Relaxed structures from a DFT study of an adlayer of SiF on Si-terminated IrSi(011) (axes b < a < c)

They can include metastable forms and reference structures, such as a clean host or a free molecule. Learned potentials proposed many of the starting structures, and made any amorphous part.

A slab (F20Ir48Si68), relaxed in rev-vdW-DF2 with the first 48 atoms held:
136
Lattice="13.176 0 0 -5.5698 11.9409 0 0 0 25" pbc="T T F"
Si 6.923 2.416 6
Si -0.296 2.818 6
Si 2.237 5.401 6
Si 8.194 5.803 6
Si -2.449 8.386 6
Si 3.507 8.788 6
Si 6.04 11.371 6
Si -1.179 11.774 6
Ir 0.398 0.6 6.788
Ir 4.62 2.107 6.788
Ir 8.888 3.585 6.788
Ir -0.066 5.092 6.788
Ir 4.201 6.571 6.788
Ir 8.423 8.078 6.788
Ir -0.485 9.556 6.788
Ir 3.737 11.063 6.788
Ir 6.696 0.194 7.05
Ir 10.963 1.672 7.05
Ir 2.009 3.179 7.05
Ir 6.277 4.657 7.05
Ir -2.677 6.164 7.05
Ir 1.59 7.643 7.05
Ir 5.812 9.15 7.05
Ir -3.096 10.628 7.05
Si 2.703 0.961 7.837
Si 8.66 1.364 7.837
Si 11.193 3.947 7.837
Si 3.973 4.349 7.837
Si 6.506 6.932 7.837
Si -0.713 7.334 7.837
Si 1.82 9.917 7.837
Si 7.777 10.319 7.837
Si 12.434 0.724 8.916
Si 5.215 1.126 8.916
Si 7.747 3.709 8.916
Si 0.528 4.111 8.916
Si 3.061 6.694 8.916
Si 9.018 7.096 8.916
Si -1.625 9.68 8.916
Si 4.331 10.082 8.916
Ir 10.131 0.415 9.704
Ir 1.222 1.894 9.704
Ir 5.444 3.401 9.704
Ir 9.712 4.879 9.704
Ir 0.758 6.386 9.704
Ir 5.025 7.864 9.704
Ir -3.929 9.371 9.704
Ir 0.339 10.849 9.704
Ir 2.433 8.963 9.945
Ir 7.543 1.51 9.993
Ir 11.78 2.961 9.972
Ir 2.857 4.484 9.962
Ir 7.085 5.948 9.956
Ir -1.839 7.483 9.99
Ir 6.655 10.466 10.015
Ir -2.268 11.925 9.963
Si 0.162 8.641 10.624
Si 9.535 2.654 10.715
Si -4.506 11.6 10.67
Si 3.558 2.252 10.8
Si -1.159 5.227 10.801
Si 4.815 5.653 10.754
Si 7.328 8.209 10.83
Si 2.645 11.222 10.818
Si 0.076 2.125 11.806
Si 6.029 2.52 11.816
Si 8.54 5.099 11.828
Si 1.354 5.452 11.771
Si 3.882 8.082 11.827
Si -3.389 8.481 11.828
Si -0.792 11.113 11.808
Si 5.135 11.463 11.832
Ir 2.1 3.25 12.595
Ir 1.554 7.771 12.564
Ir 6.756 0.276 12.688
Ir 6.302 4.831 12.745
Ir -2.646 6.199 12.651
Ir -1.111 8.753 12.673
Ir 5.833 9.201 12.694
Ir 7.434 11.739 12.71
Ir 8.287 2.746 12.751
Ir 10.999 1.818 12.922
Ir 3.592 5.808 12.87
Ir -3.042 10.825 12.87
Ir -0.489 4.306 13.138
Ir 7.964 7.386 13.146
Ir 4.191 1.385 13.166
Ir 3.237 10.306 13.177
Si 1.729 1.126 13.625
Si -0.429 6.66 13.646
Si 0.801 10.02 13.585
Si 10.168 4.067 13.713
Si 5.519 7.016 13.74
Si 8.071 9.707 13.847
Si 8.956 0.681 13.898
Si 4.362 3.725 13.895
Si 1.483 4.499 14.493
Si 6.11 1.529 14.609
Si -2.382 9.282 14.626
Si 11.758 0.321 14.668
Si 7.12 3.682 14.7
Si 2.29 6.799 14.705
Si 9.774 7.175 14.657
Si 5.114 10.184 14.663
Si -0.898 2.755 14.878
Si -1.792 11.711 14.855
Si 2.661 9.028 15.125
Si 7.057 6.825 15.454
Si 0.669 0.916 15.731
Si -0.307 9.719 15.692
Si 9.202 3.694 15.833
Si 0.141 7.326 15.777
F 1.572 3.792 15.95
F 6.026 0.799 16.055
F -3.05 6.587 16.119
F 5.002 9.39 16.078
Si 9.183 1.359 16.188
Si 4.413 4.203 16.248
Si 8.169 10.467 16.15
F 3.291 0.2 16.337
F -1.308 3.262 16.362
F 7.389 8.11 16.445
F 2.467 9.679 16.589
F 3.377 5.402 16.684
F 10.591 0.823 16.832
F -3.727 9.912 16.966
F 4.049 2.912 17.122
Si 6.277 5.346 17.128
F 0.894 1.529 17.2
F 9.554 4.414 17.22
F -0.168 6.637 17.189
F -0.137 10.261 17.194
F 7.022 10.521 17.267
F 8.173 0.949 17.352
F 7.146 4.354 18.035
F 5.689 6.42 18.168

A slab (F20Ir48Si68), relaxed in rev-vdW-DF2 with the first 48 atoms held:
136
Lattice="13.176 0 0 -5.5698 11.9409 0 0 0 25" pbc="T T F"
Si 6.923 2.416 6
Si -0.296 2.818 6
Si 2.237 5.401 6
Si 8.194 5.803 6
Si -2.449 8.386 6
Si 3.507 8.788 6
Si 6.04 11.371 6
Si -1.179 11.774 6
Ir 0.398 0.6 6.788
Ir 4.62 2.107 6.788
Ir 8.888 3.585 6.788
Ir -0.066 5.092 6.788
Ir 4.201 6.571 6.788
Ir 8.423 8.078 6.788
Ir -0.485 9.556 6.788
Ir 3.737 11.063 6.788
Ir 6.696 0.194 7.05
Ir 10.963 1.672 7.05
Ir 2.009 3.179 7.05
Ir 6.277 4.657 7.05
Ir -2.677 6.164 7.05
Ir 1.59 7.643 7.05
Ir 5.812 9.15 7.05
Ir -3.096 10.628 7.05
Si 2.703 0.961 7.837
Si 8.66 1.364 7.837
Si 11.193 3.947 7.837
Si 3.973 4.349 7.837
Si 6.506 6.932 7.837
Si -0.713 7.334 7.837
Si 1.82 9.917 7.837
Si 7.777 10.319 7.837
Si 12.434 0.724 8.916
Si 5.215 1.126 8.916
Si 7.747 3.709 8.916
Si 0.528 4.111 8.916
Si 3.061 6.694 8.916
Si 9.018 7.096 8.916
Si -1.625 9.68 8.916
Si 4.331 10.082 8.916
Ir 10.131 0.415 9.704
Ir 1.222 1.894 9.704
Ir 5.444 3.401 9.704
Ir 9.712 4.879 9.704
Ir 0.758 6.386 9.704
Ir 5.025 7.864 9.704
Ir -3.929 9.371 9.704
Ir 0.339 10.849 9.704
Ir 7.108 5.958 9.922
Ir 3.317 0.03 10.032
Ir 7.531 1.473 9.986
Ir -1.375 2.999 10.02
Ir 2.843 4.517 9.952
Ir -1.857 7.48 9.957
Ir 2.402 8.959 10.016
Ir 6.668 10.439 9.96
Si 3.537 2.314 10.693
Si -1.195 5.311 10.667
Si 4.841 5.638 10.669
Si 9.484 2.662 10.833
Si 7.388 8.197 10.839
Si 0.105 8.623 10.755
Si 2.644 11.23 10.784
Si -4.575 11.602 10.837
Si 3.93 8.096 11.727
Si 6.125 2.39 11.81
Si 8.55 5.154 11.839
Si 1.343 5.574 11.838
Si -3.285 8.523 11.835
Si 5.317 11.475 11.763
Si 0.127 1.991 11.868
Si -0.701 11.078 11.851
Ir 2.066 3.296 12.528
Ir 6.276 4.72 12.54
Ir 5.93 9.212 12.613
Ir 11.031 1.813 12.688
Ir -0.611 4.288 12.747
Ir 3.648 5.892 12.723
Ir -2.623 6.338 12.711
Ir -3.019 10.778 12.693
Ir 6.919 0.23 12.837
Ir 4.151 1.283 12.836
Ir -0.93 8.816 12.948
Ir 3.37 10.154 12.999
Ir 8.362 2.864 13.188
Ir 7.977 7.346 13.257
Ir 1.606 7.61 13.261
Ir 7.454 11.778 13.277
Si 5.689 6.901 13.496
Si 9.217 0.621 13.643
Si 10.332 4.117 13.552
Si 1.015 9.934 13.574
Si 4.212 3.743 13.651
Si 1.967 1.106 13.84
Si -0.463 6.5 13.828
Si 8.301 9.647 13.788
Si 3.633 8.105 14.373
Si 5.372 10.713 14.388
Si 0.987 3.844 14.536
Si 6.551 3.451 14.588
Si -2.265 9.814 14.679
Si 9.671 6.823 14.852
Si 5.094 1.616 14.989
Si -1.193 2.913 14.988
Si 1.86 5.984 15.177
Si 0.995 11.819 15.225
Si 9.418 2.908 15.378
Si 12.763 0.35 15.642
Si 3.963 5.062 15.732
Si -0.693 7.859 15.718
Si 7.25 7.383 15.805
F 5.209 9.968 15.842
F -1.697 10.854 15.806
Si 10.469 0.888 15.906
F 6.63 4.327 15.943
F 9.889 5.646 15.946
Si 9.014 8.855 16.032
Si 4.908 7.185 16.094
F 7.857 0.193 16.182
Si 1.592 1.387 16.23
F 4.136 1.868 16.282
Si 0.732 9.632 16.418
F -1.21 3.639 16.474
F 1.251 6.531 16.619
F 2.269 9.244 16.702
F 7.331 11.035 16.707
F 8.819 3.374 16.785
F 1.642 2.774 17.044
F 7.574 6.339 17.014
F -1.508 7.469 17.058
F 2.233 0.334 17.248
F 3.884 4.374 17.188
F 10.115 0.529 17.432
F -3.685 9.373 17.471
F 4.588 7.66 17.597
F 0.189 10.177 17.818

A slab (F20Ir48Si68), relaxed in rev-vdW-DF2 with the first 48 atoms held:
136
Lattice="13.176 0 0 -5.5698 11.9409 0 0 0 25" pbc="T T F"
Si 6.923 2.416 6
Si -0.296 2.818 6
Si 2.237 5.401 6
Si 8.194 5.803 6
Si -2.449 8.386 6
Si 3.507 8.788 6
Si 6.04 11.371 6
Si -1.179 11.774 6
Ir 0.398 0.6 6.788
Ir 4.62 2.107 6.788
Ir 8.888 3.585 6.788
Ir -0.066 5.092 6.788
Ir 4.201 6.571 6.788
Ir 8.423 8.078 6.788
Ir -0.485 9.556 6.788
Ir 3.737 11.063 6.788
Ir 6.696 0.194 7.05
Ir 10.963 1.672 7.05
Ir 2.009 3.179 7.05
Ir 6.277 4.657 7.05
Ir -2.677 6.164 7.05
Ir 1.59 7.643 7.05
Ir 5.812 9.15 7.05
Ir -3.096 10.628 7.05
Si 2.703 0.961 7.837
Si 8.66 1.364 7.837
Si 11.193 3.947 7.837
Si 3.973 4.349 7.837
Si 6.506 6.932 7.837
Si -0.713 7.334 7.837
Si 1.82 9.917 7.837
Si 7.777 10.319 7.837
Si 12.434 0.724 8.916
Si 5.215 1.126 8.916
Si 7.747 3.709 8.916
Si 0.528 4.111 8.916
Si 3.061 6.694 8.916
Si 9.018 7.096 8.916
Si -1.625 9.68 8.916
Si 4.331 10.082 8.916
Ir 10.131 0.415 9.704
Ir 1.222 1.894 9.704
Ir 5.444 3.401 9.704
Ir 9.712 4.879 9.704
Ir 0.758 6.386 9.704
Ir 5.025 7.864 9.704
Ir -3.929 9.371 9.704
Ir 0.339 10.849 9.704
Ir 7.528 1.5 9.949
Ir -1.379 2.989 9.94
Ir 6.659 10.447 9.937
Ir 2.845 4.495 9.959
Ir 7.111 5.965 9.957
Ir -1.834 7.463 9.966
Ir 2.428 8.957 9.966
Ir -2.265 11.938 9.976
Si 3.506 2.298 10.681
Si 7.347 8.234 10.691
Si 2.632 11.235 10.695
Si 9.466 2.68 10.796
Si -1.151 5.245 10.765
Si 4.81 5.633 10.825
Si 0.123 8.623 10.834
Si -4.583 11.643 10.844
Si 5.301 11.422 11.709
Si 0.185 2.14 11.827
Si 6.232 2.531 11.796
Si 1.463 5.505 11.817
Si -3.145 8.533 11.784
Si 8.664 5.09 11.87
Si 3.897 7.954 11.902
Si -0.727 11.022 11.89
Ir 10.931 1.737 12.454
Ir 6.354 4.814 12.624
Ir 1.57 7.772 12.609
Ir 5.919 9.218 12.581
Ir 6.833 0.343 12.686
Ir 4.17 1.313 12.693
Ir 2.143 3.406 12.71
Ir -2.562 6.35 12.712
Ir 3.3 10.215 12.734
Ir -3.073 10.789 12.658
Ir 7.978 7.305 12.779
Ir -0.625 4.217 12.942
Ir 13.115 0.086 13.325
Si 9.159 0.529 13.395
Si 4.472 3.537 13.441
Si 8.202 9.585 13.441
Si -0.258 6.52 13.509
Ir 8.469 2.917 13.575
Ir -1.005 8.934 13.567
Ir 3.733 5.928 13.673
Si 2.009 1.255 13.77
Si 1.097 10.157 13.841
Si 5.797 7.166 13.903
Si 10.386 4.316 13.994
Si 5.703 10.76 14.283
Si 12.136 2.185 14.508
Si -2.982 7.719 14.569
Si 6.773 1.451 14.734
Si 1.963 4.457 14.781
Si 7.207 4.51 14.839
Si -2.043 10.642 14.987
Si 2.714 7.613 15.135
Si 9.853 2.007 15.383
Si 0.31 8.026 15.416
Si -4.674 11.278 15.437
Si 4.97 4.92 15.508
F 8.233 5.432 15.723
Si 2.544 9.889 15.71
Si 3.216 0.89 15.759
F -0.079 2.392 15.828
Si 4.973 2.405 15.777
Si 0.257 5.54 15.883
Si 8.606 8.834 15.893
Si 4.247 11.497 15.898
F 7.293 0.65 16.078
F 2.471 3.601 16.092
Si -2.011 5.027 16.11
Si 6.511 7.795 16.112
F -2.56 6.674 16.198
F -1.963 9.963 16.474
F 3.031 7.07 16.647
F 5.49 8.938 16.654
F 7.598 11.626 16.737
F 9.271 2.499 16.809
F -0.272 8.204 16.906
F 4.535 5.119 17.028
F 1.971 9.878 17.228
F 2.665 0.871 17.28
F 5.449 2.637 17.312
F 6.585 6.779 17.345
F 0.725 5.682 17.425
F 4.758 11.712 17.405
F -4.165 8.976 17.454
F 10.763 4.546 17.569
